Relaxed crystal structures

Zr6ON5 (P63/mcm), relaxed in r2SCAN:
{"group": "P6_3/mcm", "cell": {"a": 5.575, "c": 10.954}, "sites": [["Zr", "12k", 0.3436, 0, 0.1183], ["O", "2b", 0, 0, 0], ["N", "4d", "1/3", "2/3", 0], ["N", "6g", 0.6648, 0, 0.25]]}

Zr6ON5 (Cmc21), relaxed in r2SCAN:
{"group": "Cmc2_1", "cell": {"a": 9.625, "b": 5.558, "c": 10.854}, "sites": [["Zr", "4a", 0, -0.0127, 0], ["Zr", "8b", 0.3282, 0.0057, -0.0001], ["Zr", "4a", 0, 0.6707, 0.2561], ["Zr", "8b", 0.331, 0.6636, 0.2537], ["O", "4a", 0, 0.3341, 0.1197], ["N", "8b", 0.3337, 0.3321, 0.1226], ["N", "4a", 0, 0.3328, 0.3807], ["N", "8b", 0.3336, 0.333, 0.3838]]}
